Relaxed structures from a DFT study of these cases:
- bulk polar (Pca21) Hf0.5Zr0.5O2; ordered alloy, at +2% biaxial strain in its (001) plane
- bulk rock-salt TiN; stress-free
- a shorted capacitor of polar (Pca21) Hf0.5Zr0.5O2 (001) between Ti-ended TiN(111) electrodes; 8 cation planes thick, ordered alloy, at +2% biaxial strain, rock-salt TiN strained to fit the film, abrupt single-domain model

They can include metastable forms, forms that only their symmetry keeps from distorting, and reference structures, such as a clean host or a free molecule. Many lattices were held, and may come from another functional. Learned potentials proposed many of the starting structures, and made any amorphous part.

A periodic stack of film and electrode (24 Hf, 30 N, 96 O, 40 Ti and 24 Zr atoms), relaxed in r2SCAN+rVV10 with its third lattice vector free:
214
Lattice="5.3502 0 0 0.0046 15.4074 0 0.795 3.9951 29.575" pbc="T T T"
Hf 0.086 15.22 0.04
O 0.858 6.551 0.723
O 3.605 11.09 0.672
O 0.929 11.732 0.707
O 3.65 0.899 0.759
O 0.967 1.403 0.843
O 3.519 5.877 0.794
O 4.235 8.601 1.023
O 1.539 9.032 1.032
O 1.522 3.897 1.089
O 4.319 13.842 1.069
O 4.258 3.546 1.21
O 1.621 14.144 1.184
Zr 2.918 10.074 2.346
Hf 0.249 2.526 2.447
Hf 0.231 7.631 2.377
Hf 0.277 12.788 2.402
Zr 2.949 15.258 2.406
Zr 2.91 4.92 2.469
O 4.734 0.855 3.228
O 2.051 1.503 3.223
O 4.689 6.002 3.229
O 1.997 6.627 3.172
O 4.707 11.128 3.163
O 2.029 11.746 3.158
O 3.95 8.716 3.605
O 1.252 9.019 3.611
O 3.966 13.847 3.63
O 3.972 3.564 3.715
O 1.264 3.896 3.673
O 1.264 14.144 3.681
Hf 5.268 4.932 4.939
Zr 2.604 7.647 4.888
Hf 5.276 10.067 4.876
Zr 2.614 12.783 4.9
Hf 5.29 15.189 4.928
Zr 2.613 2.501 4.962
O 3.51 11.082 5.643
O 3.509 0.805 5.682
O 0.82 1.456 5.709
O 3.492 5.949 5.663
O 0.826 6.602 5.688
O 0.824 11.729 5.668
O 4.264 8.689 6.146
O 1.567 9.018 6.145
O 4.256 3.558 6.205
O 1.554 3.883 6.19
O 4.261 13.813 6.167
O 1.571 14.143 6.176
Hf 0.253 2.519 7.433
Zr 2.921 4.95 7.43
Hf 0.261 7.665 7.402
Zr 2.931 10.072 7.399
Hf 0.264 12.78 7.406
Zr 2.924 15.204 7.428
O 2.038 11.77 8.145
O 2.032 1.504 8.166
O 4.717 5.988 8.174
O 2.028 6.647 8.161
O 4.712 11.117 8.181
O 4.713 16.255 8.197
O 3.964 3.577 8.691
O 1.269 3.894 8.695
O 3.974 8.706 8.674
O 1.276 9.037 8.666
O 3.971 13.839 8.679
O 1.269 14.16 8.676
Zr 2.603 2.522 9.925
Hf 5.267 4.938 9.918
Zr 2.603 7.66 9.922
Hf 5.272 10.052 9.921
Zr 2.61 12.772 9.916
Hf 5.273 15.187 9.92
O 3.49 5.943 10.64
O 0.818 1.452 10.7
O 0.817 6.601 10.692
O 3.503 11.083 10.672
O 0.818 11.73 10.683
O 3.495 16.227 10.664
O 4.253 3.563 11.184
O 1.553 3.869 11.199
O 4.258 8.685 11.202
O 1.559 9.023 11.17
O 4.254 13.827 11.187
O 1.563 14.139 11.167
Hf 5.589 2.523 12.406
Zr 2.914 4.962 12.415
Hf 5.652 7.659 12.442
Zr 2.952 10.056 12.445
Hf 5.613 12.781 12.41
Zr 2.908 15.217 12.414
O 4.705 5.986 13.21
O 2.066 6.667 13.153
O 4.712 11.125 13.221
O 2.023 11.768 13.209
O 4.694 16.258 13.179
O 1.987 16.89 13.24
O 3.945 3.539 13.691
O 1.258 3.912 13.706
O 4.078 8.676 13.733
O 1.361 9.081 13.666
O 3.986 13.832 13.689
O 1.293 14.205 13.653
Hf 5.139 4.862 14.934
Zr 2.516 12.847 14.943
Hf 5.184 15.163 14.898
Zr 2.421 2.591 14.98
Zr 2.597 7.711 15.008
Hf 5.249 10.006 14.952
O 1.129 6.284 15.641
O 3.742 16.516 15.781
O 3.93 11.463 15.851
O 1.013 16.612 15.933
O 3.924 6.294 15.95
O 1.196 11.417 15.954
O 1.272 8.893 16.101
O 1.185 14.016 16.113
O 1.076 3.728 16.248
O 3.807 3.722 16.185
O 3.939 14.008 16.18
O 4.051 8.886 16.278
Hf 5.016 2.31 17.066
Hf 5.213 12.622 17.123
Hf 5.431 7.449 17.197
Zr 2.633 10.282 17.192
Zr 2.462 5.382 17.262
Zr 2.561 15.138 17.382
O 0.674 5.777 18.462
O 0.821 15.253 18.545
O 3.563 16.756 18.465
O 0.631 8.816 18.612
O 0.674 2.729 18.737
O 3.397 4.205 18.709
Ti 1.742 7.384 19.667
Ti 4.384 15.06 19.746
Ti 4.288 5.809 19.783
Ti 4.33 8.943 19.816
Ti 1.576 10.371 19.807
Ti 4.226 11.99 19.784
Ti 1.574 13.553 19.764
Ti 4.216 2.778 19.92
Ti 1.586 4.284 19.878
Ti 1.604 16.626 19.894
N 2.463 11.994 20.844
N 2.512 5.838 20.909
N 5.205 7.375 20.882
N 2.505 8.908 20.909
N 5.136 10.472 20.879
N 5.177 13.525 20.895
N 2.523 15.068 20.913
N 5.175 16.619 20.947
N 5.161 4.284 20.961
N 2.478 18.165 20.985
Ti 0.719 12.001 22.046
Ti 3.383 4.307 22.111
Ti 0.717 5.854 22.076
Ti 3.345 7.385 22.071
Ti 0.716 8.913 22.09
Ti 3.373 10.465 22.079
Ti 3.381 13.54 22.055
Ti 0.701 15.048 22.11
Ti 3.402 16.605 22.132
Ti 0.756 18.161 22.132
N 1.606 4.305 23.31
N 4.283 5.863 23.289
N 1.613 7.39 23.296
N 4.27 8.922 23.303
N 1.598 10.458 23.301
N 4.273 11.996 23.303
N 1.609 13.525 23.306
N 4.277 15.052 23.317
N 1.605 16.593 23.327
N 4.285 18.146 23.329
Ti 5.156 4.302 24.508
Ti 2.506 5.851 24.517
Ti 5.181 7.387 24.503
Ti 2.506 8.914 24.541
Ti 5.171 10.461 24.513
Ti 2.488 11.987 24.537
Ti 5.198 16.588 24.537
Ti 2.486 18.139 24.536
Ti 5.146 13.532 24.56
Ti 2.495 15.082 24.551
N 3.417 4.315 25.664
N 0.739 5.834 25.651
N 3.369 7.381 25.713
N 0.7 8.918 25.722
N 3.37 10.456 25.716
N 0.729 12.005 25.734
N 6.044 15.061 25.725
N 3.36 16.619 25.743
N 0.713 18.143 25.695
N 3.409 13.515 25.776
Ti 1.649 4.311 26.708
Ti 4.343 5.869 26.74
Ti 4.296 18.18 26.742
Ti 1.539 7.351 26.827
Ti 4.259 8.931 26.815
Ti 1.536 10.479 26.822
Ti 4.311 11.913 26.81
Ti 1.629 13.554 26.774
Ti 4.288 15.117 26.841
Ti 1.484 16.597 26.895
O 5.268 4.287 27.9
O 2.565 5.759 27.918
O 5.223 10.347 28.068
O 5.02 16.744 28.058
O 5.051 7.365 28.151
O 2.301 18.203 28.157
Hf 6.021 8.975 29.503
Zr 3.419 11.514 29.514
Zr 3.421 16.719 29.468
Zr 3.465 6.545 29.567
Hf 6.147 14.067 29.567
